Relaxed structures from a DFT study of these cases:
- solid Al(NMe3)2Cl2H; molecular crystal, 4 formula units per primitive cell
- gaseous Al(NMe3)2Cl2H; 4 formula units per primitive cell

They can include metastable forms, forms that only their symmetry keeps from distorting, and reference structures, such as a clean host or a free molecule. Many lattices were held, and may come from another functional.

The crystal (AlC6H19N2Cl2), relaxed in rev-vdW-DF2 with the lattice free:
{"group": "Pnma", "cell": {"a": 9.097, "b": 10.411, "c": 11.982}, "sites": [["Al", "4c", 0.2073, 0.75, 0.4935], ["C", "4c", 0.0357, 0.75, 0.9399], ["C", "4c", 0.0526, 0.75, 0.2654], ["C", "8d", 0.0727, 0.1349, 0.5878], ["C", "8d", 0.1279, 0.1344, 0.1834], ["Cl", "8d", 0.2098, 0.0717, 0.9147], ["H", "4c", 0.0489, 0.25, 0.7846], ["H", "4c", 0.0967, 0.75, 0.5987], ["H", "4c", 0.1212, 0.75, 0.8743], ["H", "8d", 0.0111, 0.0477, 0.6093], ["H", "8d", 0.0477, 0.1383, 0.2526], ["H", "8d", 0.0482, 0.6635, 0.9914], ["H", "8d", 0.099, 0.1339, 0.4983], ["H", "8d", 0.108, 0.048, 0.133], ["H", "8d", 0.1173, 0.6638, 0.2459], ["H", "8d", 0.176, 0.137, 0.6362], ["H", "8d", 0.2397, 0.1308, 0.2183], ["N", "4c", 0.0172, 0.75, 0.3862], ["N", "4c", 0.1127, 0.25, 0.1117]]}

A free molecule (1 Al, 6 C, 2 Cl, 19 H and 2 N atoms), relaxed in rev-vdW-DF2:
30
pbc="F F F"
H 3.053 0.597 -0.386
H 3.17 1.218 -2.072
H 2.354 -0.349 -1.735
H -0.368 2.013 -2.375
H 1.233 2.02 -3.198
H 0.379 0.469 -2.883
H 1.973 2.617 0.358
H 0.518 3.219 -0.488
H 2.122 3.295 -1.304
H -2.382 0.095 2.278
H -0.927 -0.507 3.123
H -2.384 -1.558 2.992
H 0.404 -2.256 2.139
H -0.013 -2.899 0.522
H -1.038 -3.314 1.94
H -3.017 -0.84 0.151
H -1.988 -2.081 -0.626
H -2.975 -2.513 0.814
H 0.159 -1.052 -1.022
Cl 1.364 0.317 1.788
Cl -1.647 1.563 0.038
C 2.539 0.665 -1.353
C 0.581 1.475 -2.491
C 1.481 2.71 -0.619
C -1.77 -0.792 2.481
C -0.423 -2.525 1.471
C -2.381 -1.715 0.333
N 1.243 1.357 -1.172
N -1.247 -1.325 1.202
Al -0.014 0.095 0.092
